Relaxed structures: Cmc21 Ge2ON2(100) on I-42d CuGaS2(101)

2 cells of Ge2ON2(100) on 2 of CuGaS2(101), with [001] along [010]; the film is strained by +3.8% and +2.1% in the plane and −1.1% along its normal. The learned potential PET-MAD placed the film on the substrate, for up to three pairs of terminations. DFT then relaxed up to 6 Å on each side of the interface, with the rest of the substrate held and the rest of the film rigid, and the same atoms of each slab alone.

The interface (20 Cu, 20 Ga, 32 Ge, 32 N, 16 O and 40 S atoms), relaxed in r2SCAN+rVV10:
160
Lattice="5.3055 0 0 0 11.7306 0 0 0 56" pbc="T T F"
S 3.659 1.563 7.046
S 1.006 7.428 7.046
Cu 5.232 0.267 7.6
Cu 2.58 6.132 7.6
Cu 5.001 2.854 8.252
Cu 2.348 8.719 8.252
S 4.074 4.95 8.552
S 1.421 10.816 8.552
Ga 2.738 0.956 9.003
Ga 0.085 6.821 9.003
S 1.361 2.685 9.709
S 4.013 8.55 9.709
Ga 2.645 4.486 10.298
Ga 5.298 10.351 10.298
S 3.971 0.38 10.882
S 1.318 6.245 10.882
Cu 0.001 2.138 11.46
Cu 2.654 8.004 11.46
S 3.982 3.899 12.059
S 1.329 9.764 12.059
Cu 0 5.665 12.65
Cu 2.653 11.53 12.65
S 1.326 1.565 13.24
S 3.979 7.43 13.24
Ga 2.653 3.332 13.834
Ga 0 9.197 13.834
S 1.324 5.098 14.425
S 3.977 10.964 14.425
Ga 0 0.999 15.017
Ga 2.653 6.865 15.017
S 3.979 2.767 15.61
S 1.326 8.632 15.61
Cu 0 4.532 16.199
Cu 2.653 10.397 16.199
S 1.329 0.433 16.791
S 3.982 6.298 16.791
Cu 2.653 2.199 17.382
Cu 0 8.065 17.382
S 1.326 3.964 17.972
S 3.979 9.83 17.972
Ga 2.653 5.732 18.565
Ga 0 11.597 18.565
S 3.977 1.633 19.157
S 1.324 7.498 19.157
Ga 0 3.399 19.748
Ga 2.653 9.264 19.748
S 3.979 5.166 20.342
S 1.326 11.032 20.342
Cu 2.653 1.066 20.931
Cu 0 6.931 20.931
S 1.329 2.832 21.523
S 3.982 8.698 21.523
Cu 2.653 4.599 22.114
Cu 0 10.464 22.114
S 3.979 0.499 22.704
S 1.326 6.364 22.704
Ga 0 2.266 23.297
Ga 2.653 8.131 23.297
S 3.977 4.032 23.889
S 1.324 9.898 23.889
Ga 0.022 5.789 24.493
Ga 2.646 11.663 24.491
S 1.297 1.696 25.078
S 3.997 7.548 25.069
Cu 2.6 3.478 25.611
Cu 5.294 9.334 25.653
S 1.312 5.232 26.311
S 3.978 11.085 26.269
Cu 5.233 1.162 26.833
Cu 2.768 6.946 26.898
S 1.457 8.766 27.293
S 3.853 2.916 27.428
Ga 5.12 4.736 27.996
Ga 2.629 10.57 28.06
S 1.191 0.494 28.6
S 4.014 6.501 28.767
Ga 2.366 2.329 29.063
Ga 0.349 8.038 29.126
S 4.499 9.983 29.686
S 0.965 4.107 29.866
O 1.789 7.767 30.222
O 3.124 1.798 30.62
Ge 4.862 3.844 31.92
Ge 1.946 8.046 31.926
Ge 4.595 9.773 31.947
Ge 2.238 2.139 32.095
N 2.821 9.619 32.344
N 0.396 2.278 32.38
N 3.07 3.776 32.402
N 0.175 8.237 32.409
N 0.299 5.271 32.821
N 2.89 6.721 32.834
N 0.235 11.097 32.837
N 2.917 0.808 33.155
Ge 2.107 5.122 33.241
Ge 4.676 6.839 33.249
Ge 4.755 0.954 33.302
Ge 2.018 10.927 33.317
O 2.353 4.633 34.913
O 5.016 7.197 34.931
O 5.143 1.356 34.964
O 2.292 10.363 34.953
Ge 4.627 0.91 36.587
Ge 1.974 5.03 36.587
Ge 4.627 6.776 36.587
Ge 1.974 10.895 36.587
N 2.804 0.788 36.89
N 0.152 5.152 36.889
N 2.804 6.653 36.89
N 0.152 11.018 36.889
N 0.153 2.22 37.592
N 2.804 3.722 37.596
N 0.153 8.085 37.592
N 2.804 9.587 37.596
Ge 1.974 2.098 37.897
Ge 4.626 3.843 37.895
Ge 1.974 7.963 37.897
Ge 4.626 9.708 37.895
O 2.377 1.621 39.542
O 5.032 4.316 39.541
O 2.377 7.486 39.542
O 5.032 10.181 39.541
Ge 1.974 2.097 41.188
Ge 4.627 3.843 41.188
Ge 1.974 7.963 41.188
Ge 4.627 9.709 41.188
N 0.152 2.22 41.49
N 2.804 3.721 41.491
N 0.152 8.085 41.49
N 2.804 9.586 41.491
N 2.804 0.789 42.197
N 0.153 5.153 42.193
N 2.804 6.655 42.197
N 0.153 11.018 42.193
Ge 4.626 0.91 42.496
Ge 1.974 5.031 42.498
Ge 4.626 6.775 42.496
Ge 1.974 10.896 42.498
O 4.961 1.381 44.152
O 2.366 4.595 44.154
O 4.961 7.247 44.152
O 2.366 10.461 44.154
Ge 4.705 0.857 45.808
Ge 1.997 5.021 45.819
Ge 4.705 6.722 45.808
Ge 1.997 10.886 45.819
N 0.197 5.117 46.109
N 0.197 10.982 46.109
N 2.898 0.729 46.229
N 2.898 6.595 46.229
N 0.231 2.224 46.727
Ge 1.995 2.192 46.68
N 2.896 3.704 46.743
N 0.231 8.09 46.727
Ge 1.995 8.057 46.68
N 2.896 9.57 46.743
Ge 4.729 3.88 47.343
Ge 4.729 9.746 47.343
O 4.951 4.159 48.941
O 4.951 10.024 48.941

The strained slab of Cmc21 Ge2ON2(100) alone (32 Ge, 32 N and 16 O atoms), relaxed in r2SCAN+rVV10:
80
Lattice="5.3055 0 0 0 11.7306 0 0 0 32" pbc="T T F"
O 2.35 1.707 6.641
O 2.35 7.572 6.64
Ge 2.09 2.074 8.211
Ge 2.09 7.939 8.211
N 0.263 2.277 8.829
N 2.893 3.742 8.817
N 0.263 8.142 8.829
N 2.893 9.607 8.816
Ge 4.658 3.784 8.85
Ge 4.658 9.649 8.85
N 0.265 5.24 9.327
N 0.265 11.105 9.327
N 2.865 0.857 9.487
N 2.864 6.722 9.487
Ge 4.668 0.95 9.732
Ge 2.072 5.107 9.743
Ge 4.668 6.816 9.732
Ge 2.073 10.972 9.743
O 5.077 1.348 11.399
O 2.34 4.548 11.394
O 5.077 7.213 11.399
O 2.34 10.414 11.394
Ge 4.643 0.912 13.044
Ge 1.99 5.032 13.044
Ge 4.643 6.778 13.044
Ge 1.99 10.897 13.044
N 2.82 0.79 13.347
N 0.168 5.154 13.347
N 2.82 6.655 13.347
N 0.168 11.019 13.347
N 0.169 2.222 14.049
N 0.169 8.087 14.049
N 2.82 3.724 14.053
N 2.82 9.589 14.053
Ge 1.99 2.1 14.354
Ge 4.642 3.844 14.352
Ge 1.99 7.965 14.354
Ge 4.642 9.71 14.352
O 2.393 1.623 15.999
O 5.048 4.318 15.998
O 2.393 7.488 15.999
O 5.048 10.183 15.998
Ge 1.99 2.099 17.645
Ge 4.643 3.845 17.645
Ge 1.99 7.965 17.645
Ge 4.643 9.71 17.645
N 0.168 2.221 17.948
N 2.82 3.723 17.948
N 0.168 8.087 17.948
N 2.82 9.588 17.948
N 2.82 0.791 18.654
N 0.169 5.155 18.65
N 2.82 6.657 18.654
N 0.169 11.02 18.65
Ge 4.642 0.912 18.953
Ge 1.99 5.033 18.955
Ge 4.642 6.777 18.953
Ge 1.99 10.898 18.955
O 4.977 1.383 20.609
O 2.382 4.597 20.611
O 4.977 7.248 20.609
O 2.382 10.463 20.611
Ge 4.721 0.859 22.265
Ge 2.013 5.023 22.276
Ge 4.721 6.724 22.265
Ge 2.013 10.888 22.276
N 0.213 5.119 22.566
N 0.213 10.984 22.566
N 2.914 0.731 22.686
N 2.914 6.596 22.686
Ge 2.011 2.194 23.137
Ge 2.011 8.059 23.137
N 0.246 2.226 23.184
N 2.912 3.706 23.2
N 0.246 8.091 23.184
N 2.912 9.572 23.2
Ge 4.745 3.882 23.8
Ge 4.745 9.748 23.8
O 4.967 4.161 25.398
O 4.967 10.026 25.398

The interface (20 Cu, 20 Ga, 32 Ge, 32 N, 16 O and 40 S atoms), relaxed in r2SCAN+rVV10:
160
Lattice="5.3055 0 0 0 11.7306 0 0 0 56" pbc="T T F"
S 3.98 5.031 7.026
S 1.327 10.896 7.026
S 1.266 2.735 8.013
S 3.919 8.601 8.013
Ga 2.272 0.771 8.151
Ga 4.925 6.636 8.151
Ga 2.645 4.394 8.705
Ga 5.298 10.259 8.705
S 4.054 0.371 9.434
S 1.401 6.236 9.434
Cu 0.099 2.175 9.894
Cu 2.752 8.04 9.894
S 3.967 3.873 10.536
S 1.314 9.738 10.536
Cu 5.272 5.646 11.117
Cu 2.62 11.511 11.117
S 1.327 1.569 11.729
S 3.98 7.435 11.729
Ga 2.653 3.332 12.318
Ga 0 9.197 12.318
S 1.324 5.098 12.909
S 3.977 10.964 12.909
Ga 0 0.999 13.501
Ga 2.653 6.865 13.501
S 3.979 2.767 14.094
S 1.326 8.632 14.094
Cu 0 4.532 14.684
Cu 2.653 10.397 14.684
S 1.329 0.433 15.275
S 3.982 6.298 15.275
Cu 2.653 2.199 15.867
Cu 0 8.065 15.867
S 1.326 3.964 16.456
S 3.979 9.83 16.456
Ga 2.653 5.732 17.05
Ga 0 11.597 17.05
S 3.977 1.633 17.641
S 1.324 7.498 17.641
Ga 0 3.399 18.233
Ga 2.653 9.264 18.233
S 3.979 5.166 18.826
S 1.326 11.032 18.826
Cu 2.653 1.066 19.416
Cu 0 6.931 19.416
S 1.329 2.832 20.007
S 3.982 8.698 20.007
Cu 2.653 4.599 20.599
Cu 0 10.464 20.599
S 3.979 0.499 21.188
S 1.326 6.364 21.188
Ga 0 2.266 21.781
Ga 2.653 8.131 21.781
S 3.977 4.032 22.373
S 1.324 9.898 22.373
Ga 0 5.798 22.964
Ga 2.653 11.664 22.964
S 1.326 1.701 23.558
S 3.979 7.566 23.558
Cu 2.653 3.466 24.147
Cu 0 9.331 24.147
S 1.337 5.228 24.72
S 4.01 11.12 24.732
Cu 2.646 6.991 25.316
Cu 0.049 1.145 25.4
S 3.968 2.886 25.944
S 1.341 8.769 25.882
Ga -0.001 4.651 26.484
Ga 2.678 10.516 26.49
S 3.99 6.428 27.057
S 1.41 0.575 27.159
Ga 0.041 8.158 27.67
Ga 2.783 2.319 27.865
S 1.377 4.152 28.25
S 3.977 9.897 28.258
Cu 5.026 0.145 28.551
Cu 2.611 5.99 28.831
S 1.15 7.538 29.524
S 4.052 1.771 29.671
Cu 5.086 3.725 29.771
Cu 2.035 9.473 29.835
O 3.759 5.186 30.209
O 2.577 11.13 30.461
Ge 3.525 5.078 31.922
Ge 0.876 9.264 31.937
Ge 0.798 3.345 31.983
Ge 3.388 10.987 31.994
N 5.233 10.829 32.282
N 2.594 3.517 32.367
N 5.281 4.907 32.495
N 2.614 9.398 32.545
N 2.655 6.451 32.803
N 0.003 7.888 32.82
N 5.275 2.006 32.947
N 2.629 0.58 33.036
Ge 0.811 0.4 33.285
Ge 3.462 2.181 33.306
Ge 0.877 6.303 33.253
Ge 3.522 8.013 33.275
O 0.577 5.905 34.936
O 3.215 2.68 34.973
O 3.234 8.413 34.954
O 0.494 11.68 34.959
Ge 0.96 0.41 36.602
Ge 3.613 2.156 36.601
Ge 0.96 6.275 36.602
Ge 3.613 8.021 36.601
N 2.783 0.532 36.904
N 0.129 2.033 36.904
N 2.783 6.397 36.904
N 0.129 7.899 36.904
N 2.783 3.464 37.611
N 0.129 4.965 37.606
N 2.783 9.329 37.611
N 0.129 10.831 37.606
Ge 0.961 3.343 37.909
Ge 3.613 5.087 37.912
Ge 0.961 9.208 37.909
Ge 3.613 10.953 37.912
O 0.555 2.87 39.555
O 3.21 5.565 39.557
O 0.555 8.735 39.555
O 3.21 11.43 39.557
Ge 0.96 3.342 41.203
Ge 3.613 5.088 41.202
Ge 0.96 9.208 41.203
Ge 3.613 10.954 41.202
N 2.783 3.465 41.505
N 0.129 4.966 41.505
N 2.783 9.33 41.505
N 0.129 10.831 41.505
N 2.783 0.531 42.212
N 0.129 2.033 42.207
N 2.783 6.396 42.212
N 0.129 7.898 42.207
Ge 0.961 0.41 42.51
Ge 3.613 2.155 42.513
Ge 0.961 6.276 42.51
Ge 3.613 8.02 42.513
O 3.221 2.59 44.169
O 0.626 5.804 44.167
O 3.221 8.456 44.169
O 0.626 11.67 44.167
Ge 0.882 0.463 45.822
Ge 3.591 2.164 45.833
Ge 0.882 6.329 45.822
Ge 3.591 8.03 45.833
N 0.085 2.069 46.124
N 0.085 7.934 46.124
N 2.689 0.591 46.243
N 2.689 6.456 46.243
N 0.051 4.961 46.741
Ge 3.592 4.994 46.695
N 0.051 10.827 46.741
Ge 3.592 10.859 46.695
N 2.691 3.481 46.757
N 2.691 9.347 46.757
Ge 0.859 3.305 47.358
Ge 0.859 9.171 47.358
O 0.636 3.026 48.956
O 0.636 8.892 48.956
